Relaxed surfaces of Y4Hg3F18 (I-43m)

Miller indices refer to the conventional cell with roughly a = 8.6 Å. A slab's termination, or an adsorbate's site, needn't be the most stable one. Unless it was free, the lattice is the bulk crystal's, which may come from another functional.

A (110) slab (36 F, 6 Hg and 8 Y atoms), relaxed in r2SCAN with the first 17 atoms held:
50
Lattice="7.3881 0 0 -2.4627 6.9656 0 0 0 27.4596" pbc="T T F"
Hg 0 0 12.26
F 5.194 1.014 12.26
F 1.301 1.84 12.26
Y 5.226 3.483 12.26
F 3.624 5.125 12.26
F -0.775 5.235 12.26
Y 1.542 6.088 12.26
F 3.624 2.661 13.682
F 1.301 4.304 13.682
F 2.716 0.138 13.777
F -0.775 2.607 13.777
F 5.194 4.717 14.398
F 2.716 6.469 14.398
Y 1.542 2.18 14.516
F 0.253 0.358 14.637
Hg 4.925 1.741 15.276
Hg 0 5.224 15.276
F 5.851 0.593 7.546
F -1.321 5.697 7.621
F 2.414 4.609 8.219
F 3.212 1.783 8.51
F 0.19 2.965 8.546
Y 4.107 5.859 8.615
Hg 0.332 5.331 8.948
Hg 5.339 2.093 9.11
F 0.331 0.403 9.8
F 5.231 4.502 9.944
Y 1.677 2.199 10.031
F 2.735 6.529 10.153
F 2.71 0.087 10.647
F 1.346 4.337 10.766
F -0.711 2.543 10.871
F 3.645 2.725 10.897
F 2.554 3.864 15.791
Y 3.965 5.462 16.091
F 2.738 1.268 16.169
F 0.231 2.738 16.332
F 6.035 0.568 16.808
F 5.143 3.458 16.781
F -1.312 6.054 16.9
F 1.286 5.979 17.103
Y 6.449 2.286 18.213
Y 2.47 0.56 18.26
F 3.72 5.139 18.265
F 1.949 2.618 18.644
F 4.481 1.521 18.728
F 0.359 0.705 18.931
Hg 1.809 4.738 19.156
F -0.356 3.931 19.376
F 0.675 6.407 19.971

A (100) slab (54 F, 9 Hg and 12 Y atoms), relaxed in r2SCAN:
75
Lattice="8.531 0 0 0 8.531 0 0 0 27.8545" pbc="T T F"
F 0 0 7.449
F 5.097 1.143 7.743
F 7.388 3.435 7.743
F 1.143 5.097 7.743
F 3.435 7.388 7.743
Y 7.095 1.436 8.295
Y 1.436 7.095 8.295
F 2.865 2.865 9.059
Hg 4.266 4.266 9.098
F 5.666 5.666 9.059
Hg 4.266 0 9.591
Hg 0 4.266 9.591
F 1.996 0.223 9.662
F 0.223 1.996 9.662
F 8.308 6.535 9.662
F 6.535 8.308 9.662
F 6.103 2.428 10.042
F 2.428 6.103 10.042
F 3.857 1.677 11.279
F 1.677 3.857 11.279
F 6.854 4.674 11.279
F 4.674 6.854 11.279
Y 1.637 1.637 11.377
Y 6.894 6.894 11.377
F 0 0 11.679
F 4.266 4.266 11.861
F 5.933 0.431 12.23
F 8.1 2.598 12.23
F 0.431 5.933 12.23
F 2.598 8.1 12.23
Y 5.816 2.715 12.253
Y 2.715 5.816 12.253
F 1.687 1.687 13.56
F 6.844 6.844 13.56
Hg 0 0 13.927
Hg 4.266 0 13.927
F 4.266 2.25 13.927
Hg 0 4.266 13.927
F 2.25 4.266 13.927
F 6.281 4.266 13.927
F 4.266 6.281 13.927
F 6.844 1.687 14.294
F 1.687 6.844 14.294
F 2.598 0.431 15.624
F 0.431 2.598 15.624
Y 2.715 2.715 15.602
Y 5.816 5.816 15.602
F 8.1 5.933 15.624
F 5.933 8.1 15.624
F 4.266 4.266 15.993
F 0 0 16.176
Y 6.894 1.637 16.478
Y 1.637 6.894 16.478
F 4.674 1.677 16.575
F 6.854 3.857 16.575
F 1.677 4.674 16.575
F 3.857 6.854 16.575
F 2.428 2.428 17.812
F 6.103 6.103 17.812
F 6.535 0.223 18.193
F 8.308 1.996 18.193
F 0.223 6.535 18.193
F 1.996 8.308 18.193
Hg 4.266 0 18.263
Hg 0 4.266 18.263
F 5.666 2.865 18.795
Hg 4.266 4.266 18.756
F 2.865 5.666 18.795
Y 1.436 1.436 19.559
Y 7.095 7.095 19.559
F 3.435 1.143 20.111
F 1.143 3.435 20.111
F 7.388 5.097 20.111
F 5.097 7.388 20.111
F 0 0 20.405
